Relaxed structures: Fm-3m CaF2(110) on I-42d CuGaS2(101)

3 cells of CaF2(110) on 2 of CuGaS2(101), with [001] along [010]; the film is strained by +1.9% and −2.2% in the plane and −0.1% along its normal. The learned potential PET-MAD placed the film on the substrate, for up to three pairs of terminations. DFT then relaxed up to 6 Å on each side of the interface, with the rest of the substrate held and the rest of the film rigid, and the same atoms of each slab alone.

The interface (30 Ca, 20 Cu, 60 F, 20 Ga and 40 S atoms), relaxed in r2SCAN+rVV10:
170
Lattice="5.3055 0 0 0 11.7306 0 0 0 56" pbc="T T F"
S 3.659 1.563 6.78
S 1.006 7.428 6.78
Cu 5.232 0.267 7.334
Cu 2.58 6.132 7.334
Cu 5.001 2.854 7.986
Cu 2.348 8.719 7.986
S 4.074 4.95 8.286
S 1.421 10.816 8.286
Ga 2.738 0.956 8.737
Ga 0.085 6.821 8.737
S 1.361 2.685 9.442
S 4.013 8.55 9.442
Ga 2.645 4.486 10.032
Ga 5.298 10.351 10.032
S 3.971 0.38 10.616
S 1.318 6.245 10.616
Cu 0.001 2.138 11.194
Cu 2.654 8.004 11.194
S 3.982 3.899 11.793
S 1.329 9.764 11.793
Cu 0 5.665 12.384
Cu 2.653 11.53 12.384
S 1.326 1.565 12.974
S 3.979 7.43 12.974
Ga 2.653 3.332 13.567
Ga 0 9.197 13.567
S 1.324 5.098 14.159
S 3.977 10.964 14.159
Ga 0 0.999 14.75
Ga 2.653 6.865 14.75
S 3.979 2.767 15.344
S 1.326 8.632 15.344
Cu 0 4.532 15.933
Cu 2.653 10.397 15.933
S 1.329 0.433 16.525
S 3.982 6.298 16.525
Cu 2.653 2.199 17.116
Cu 0 8.065 17.116
S 1.326 3.964 17.705
S 3.979 9.83 17.705
Ga 2.653 5.732 18.299
Ga 0 11.597 18.299
S 3.977 1.633 18.891
S 1.324 7.498 18.891
Ga 0 3.399 19.482
Ga 2.653 9.264 19.482
S 3.979 5.166 20.076
S 1.326 11.032 20.076
Cu 2.653 1.066 20.665
Cu 0 6.931 20.665
S 1.329 2.832 21.257
S 3.982 8.698 21.257
Cu 2.653 4.599 21.848
Cu 0 10.464 21.848
S 3.979 0.499 22.437
S 1.326 6.364 22.437
Ga 0 2.266 23.031
Ga 2.653 8.131 23.031
S 3.977 4.032 23.622
S 1.324 9.898 23.622
Ga 0.011 5.787 24.215
Ga 2.654 11.672 24.215
S 1.318 1.694 24.819
S 3.988 7.554 24.81
Cu 2.631 3.475 25.377
Cu 5.298 9.338 25.419
S 1.337 5.25 25.997
S 3.965 11.108 25.999
Cu 0.033 1.105 26.636
Cu 2.752 6.94 26.649
S 4.023 2.925 27.094
S 1.419 8.75 27.106
Ga 0.046 4.666 27.798
Ga 2.602 10.652 27.799
Ga 4.949 8.3 28.353
S 1.277 0.594 28.486
S 3.95 6.34 28.511
Ga 2.575 2.429 28.753
S 4.024 9.964 29.426
S 1.31 4.104 29.564
F 3.688 1.987 30.167
Ca 2.902 5.361 31.873
F 1.666 7.206 31.855
F 1.657 10.923 31.936
Ca 2.934 1.026 32.027
F 4.25 7.139 31.987
Ca 3.025 9.073 32.029
F 4.22 10.994 32.237
F 2.225 3.199 32.297
F 4.4 4.974 33.609
F 4.393 1.472 33.727
Ca 0.386 7.125 33.753
Ca 0.424 10.964 33.838
F 1.692 1.161 33.943
Ca 0.572 3.214 33.894
F 1.731 5.264 33.855
F 1.73 9.035 33.906
F 4.402 9.018 33.914
Ca 3.138 1.248 35.748
Ca 3.129 5.163 35.728
F 4.442 7.038 35.718
F 4.433 11.063 35.739
F 1.851 3.214 35.757
F 4.49 3.229 35.763
F 1.797 7.105 35.77
Ca 3.097 9.047 35.772
F 1.811 11 35.786
F 1.792 1.244 37.661
F 4.458 1.243 37.662
Ca 0.473 3.199 37.662
F 1.792 5.154 37.661
F 4.458 5.153 37.662
Ca 0.473 7.109 37.662
F 1.792 9.064 37.661
F 4.458 9.063 37.662
Ca 0.473 11.019 37.662
Ca 3.126 1.244 39.58
F 1.805 3.198 39.579
F 4.445 3.199 39.579
Ca 3.126 5.154 39.58
F 1.805 7.108 39.579
F 4.445 7.109 39.579
Ca 3.126 9.064 39.58
F 1.805 11.018 39.579
F 4.445 11.02 39.579
F 1.792 1.244 41.497
F 4.458 1.243 41.497
Ca 0.473 3.199 41.497
F 1.792 5.154 41.497
F 4.458 5.153 41.497
Ca 0.473 7.109 41.497
F 1.792 9.064 41.497
F 4.458 9.063 41.497
Ca 0.473 11.019 41.497
Ca 3.126 1.244 43.415
F 1.805 3.198 43.415
F 4.445 3.199 43.414
Ca 3.126 5.154 43.415
F 1.805 7.108 43.415
F 4.445 7.109 43.414
Ca 3.126 9.064 43.415
F 1.805 11.018 43.415
F 4.445 11.02 43.414
F 1.797 1.242 45.345
F 4.458 1.242 45.345
Ca 0.473 3.199 45.312
F 1.797 5.152 45.345
F 4.458 5.152 45.345
Ca 0.473 7.109 45.312
F 1.797 9.062 45.345
F 4.458 9.063 45.345
Ca 0.473 11.019 45.312
F 1.811 3.196 47.229
F 4.438 3.196 47.23
F 1.811 7.106 47.229
F 4.438 7.106 47.23
F 1.811 11.016 47.229
F 4.438 11.017 47.23
Ca 3.126 1.241 47.322
Ca 3.126 5.151 47.322
Ca 3.126 9.061 47.322
Ca 0.473 3.194 49.01
Ca 0.473 7.105 49.01
Ca 0.473 11.015 49.01
F 1.738 1.24 49.179
F 4.516 1.239 49.182
F 4.516 5.15 49.182
F 1.738 5.151 49.179
F 1.738 9.061 49.179
F 4.516 9.06 49.182

The strained slab of Fm-3m CaF2(110) alone (30 Ca and 60 F atoms), relaxed in r2SCAN+rVV10:
90
Lattice="5.3055 0 0 0 11.7306 0 0 0 30.72" pbc="T T F"
F 1.862 3.22 6.74
F 4.398 3.22 6.74
F 1.862 7.13 6.74
F 4.398 7.13 6.74
F 1.862 11.04 6.74
F 4.398 11.041 6.74
Ca 3.13 1.265 6.891
Ca 3.13 5.175 6.891
Ca 3.13 9.085 6.891
Ca 0.477 3.22 8.589
Ca 0.477 7.131 8.589
Ca 0.477 11.041 8.589
F 1.791 1.265 8.678
F 4.468 1.265 8.678
F 1.791 5.175 8.678
F 4.468 5.175 8.678
F 1.791 9.086 8.678
F 4.468 9.086 8.678
Ca 3.129 1.266 10.593
F 1.809 3.221 10.563
F 4.45 3.221 10.563
Ca 3.129 5.176 10.593
F 1.809 7.131 10.563
F 4.45 7.131 10.563
Ca 3.129 9.086 10.593
F 1.809 11.041 10.563
F 4.45 11.041 10.563
F 1.796 1.267 12.483
F 4.462 1.266 12.483
Ca 0.476 3.222 12.483
F 1.796 5.177 12.483
F 4.462 5.176 12.483
Ca 0.476 7.132 12.483
F 1.796 9.087 12.483
F 4.462 9.086 12.483
Ca 0.476 11.042 12.483
Ca 3.129 1.267 14.401
F 1.809 3.221 14.401
F 4.449 3.222 14.401
Ca 3.129 5.177 14.401
F 1.809 7.131 14.401
F 4.449 7.132 14.401
Ca 3.129 9.087 14.401
F 1.809 11.041 14.401
F 4.449 11.043 14.401
F 1.796 1.267 16.318
F 4.462 1.266 16.319
Ca 0.476 3.222 16.319
F 1.796 5.177 16.318
F 4.462 5.176 16.319
Ca 0.476 7.132 16.319
F 1.796 9.087 16.318
F 4.462 9.086 16.319
Ca 0.476 11.042 16.319
Ca 3.129 1.267 18.237
F 1.809 3.221 18.236
F 4.449 3.222 18.236
Ca 3.129 5.177 18.237
F 1.809 7.131 18.236
F 4.449 7.132 18.236
Ca 3.129 9.087 18.237
F 1.809 11.041 18.236
F 4.449 11.043 18.236
Ca 0.476 3.222 20.134
Ca 0.476 7.132 20.134
Ca 0.476 11.042 20.134
F 1.8 1.265 20.166
F 4.462 1.265 20.166
F 1.8 5.175 20.166
F 4.462 5.175 20.166
F 1.8 9.085 20.166
F 4.462 9.086 20.166
Ca 3.129 1.264 22.144
F 1.815 3.219 22.05
F 4.441 3.219 22.052
Ca 3.129 5.174 22.144
F 1.815 7.129 22.05
F 4.441 7.129 22.052
Ca 3.129 9.084 22.144
F 1.815 11.039 22.05
F 4.441 11.04 22.052
Ca 0.476 3.217 23.832
Ca 0.476 7.128 23.832
Ca 0.476 11.038 23.832
F 1.741 1.264 24.001
F 4.519 1.262 24.003
F 1.741 5.174 24.001
F 4.519 5.173 24.003
F 1.741 9.084 24.001
F 4.519 9.083 24.003

The interface (30 Ca, 20 Cu, 60 F, 20 Ga and 40 S atoms), relaxed in r2SCAN+rVV10:
170
Lattice="5.3055 0 0 0 11.7306 0 0 0 56" pbc="T T F"
S 3.98 5.031 6.909
S 1.327 10.896 6.909
S 1.266 2.735 7.896
S 3.919 8.601 7.896
Ga 2.272 0.771 8.035
Ga 4.925 6.636 8.035
Ga 2.645 4.394 8.589
Ga 5.298 10.259 8.589
S 4.054 0.371 9.318
S 1.401 6.236 9.318
Cu 0.099 2.175 9.778
Cu 2.752 8.04 9.778
S 3.967 3.873 10.419
S 1.314 9.738 10.419
Cu 5.272 5.646 11
Cu 2.62 11.511 11
S 1.327 1.569 11.612
S 3.98 7.435 11.612
Ga 2.653 3.332 12.201
Ga 0 9.197 12.201
S 1.324 5.098 12.793
S 3.977 10.964 12.793
Ga 0 0.999 13.384
Ga 2.653 6.865 13.384
S 3.979 2.767 13.978
S 1.326 8.632 13.978
Cu 0 4.532 14.567
Cu 2.653 10.397 14.567
S 1.329 0.433 15.159
S 3.982 6.298 15.159
Cu 2.653 2.199 15.75
Cu 0 8.065 15.75
S 1.326 3.964 16.339
S 3.979 9.83 16.339
Ga 2.653 5.732 16.933
Ga 0 11.597 16.933
S 3.977 1.633 17.525
S 1.324 7.498 17.525
Ga 0 3.399 18.116
Ga 2.653 9.264 18.116
S 3.979 5.166 18.71
S 1.326 11.032 18.71
Cu 2.653 1.066 19.299
Cu 0 6.931 19.299
S 1.329 2.832 19.89
S 3.982 8.698 19.89
Cu 2.653 4.599 20.482
Cu 0 10.464 20.482
S 3.979 0.499 21.071
S 1.326 6.364 21.071
Ga 0 2.266 21.665
Ga 2.653 8.131 21.665
S 3.977 4.032 22.256
S 1.324 9.898 22.256
Ga 0 5.798 22.848
Ga 2.653 11.664 22.848
S 1.326 1.701 23.442
S 3.979 7.566 23.442
Cu 2.653 3.466 24.031
Cu 0 9.331 24.031
S 1.331 5.24 24.639
S 3.991 11.095 24.607
Cu 5.292 1.135 25.201
Cu 2.683 6.988 25.246
S 4.017 2.933 25.774
S 1.324 8.754 25.791
Ga 0.02 4.682 26.442
Ga 2.662 10.493 26.37
S 1.396 0.59 26.896
S 4.003 6.457 27.04
Ga 2.747 2.333 27.562
Ga 0.076 8.226 27.646
S 1.391 4.093 28.218
S 4.01 10.026 28.162
Cu 5.053 0.311 28.291
Cu 2.359 6.125 28.499
S 3.713 1.652 29.451
Cu 0.344 2.651 29.47
S 1.141 7.672 29.514
Cu 2.568 9.294 29.654
F 0.787 2.31 31.499
F 3.198 9.91 31.525
F 3.268 6.046 31.727
Ca 4.544 0.146 31.875
Ca 4.628 7.913 31.851
F 0.457 9.973 31.85
Ca 4.543 4.148 31.962
F 0.513 5.978 31.95
F 3.604 2.137 32.285
Ca 1.883 9.932 33.64
F 3.224 0.019 33.692
F 0.593 0.263 33.656
Ca 1.905 2.159 33.69
Ca 1.93 6.07 33.67
F 0.607 8.003 33.726
F 3.252 8.043 33.655
F 0.581 4.03 33.754
F 3.198 4.191 33.783
Ca 4.552 0.178 35.615
F 0.565 2.124 35.638
F 3.233 2.119 35.587
Ca 4.559 4.099 35.642
F 0.58 6.046 35.604
F 3.249 6.094 35.629
Ca 4.559 8.012 35.626
F 3.228 9.934 35.622
F 0.573 9.985 35.576
F 0.584 0.185 37.524
F 3.224 0.186 37.523
Ca 1.904 2.141 37.524
F 0.584 4.095 37.524
F 3.224 4.096 37.523
Ca 1.904 6.051 37.524
F 0.584 8.006 37.524
F 3.224 8.007 37.523
Ca 1.904 9.961 37.524
Ca 4.557 0.186 39.442
F 0.571 2.141 39.441
F 3.237 2.14 39.441
Ca 4.557 4.096 39.442
F 0.571 6.051 39.441
F 3.237 6.051 39.441
Ca 4.557 8.006 39.442
F 0.571 9.962 39.441
F 3.237 9.961 39.441
F 0.584 0.185 41.359
F 3.224 0.186 41.359
Ca 1.904 2.141 41.359
F 0.584 4.095 41.359
F 3.224 4.096 41.359
Ca 1.904 6.051 41.359
F 0.584 8.006 41.359
F 3.224 8.007 41.359
Ca 1.904 9.961 41.359
Ca 4.557 0.186 43.277
F 0.571 2.141 43.276
F 3.237 2.14 43.277
Ca 4.557 4.096 43.277
F 0.571 6.051 43.276
F 3.237 6.051 43.277
Ca 4.557 8.006 43.277
F 0.571 9.962 43.276
F 3.237 9.961 43.277
F 0.584 0.184 45.207
F 3.228 0.184 45.207
Ca 1.904 2.141 45.174
F 0.584 4.095 45.207
F 3.228 4.094 45.207
Ca 1.904 6.051 45.174
F 0.584 8.005 45.207
F 3.228 8.005 45.207
Ca 1.904 9.961 45.174
F 0.564 2.138 47.092
F 3.243 2.138 47.091
F 0.564 6.049 47.092
F 3.243 6.048 47.091
F 0.564 9.959 47.092
F 3.243 9.958 47.091
Ca 4.557 0.183 47.184
Ca 4.557 4.093 47.184
Ca 4.557 8.003 47.184
Ca 1.904 2.137 48.872
Ca 1.904 6.047 48.872
Ca 1.904 9.957 48.872
F 0.642 0.181 49.044
F 3.169 0.183 49.041
F 0.642 4.092 49.044
F 3.169 4.093 49.041
F 0.642 8.002 49.044
F 3.169 8.003 49.041
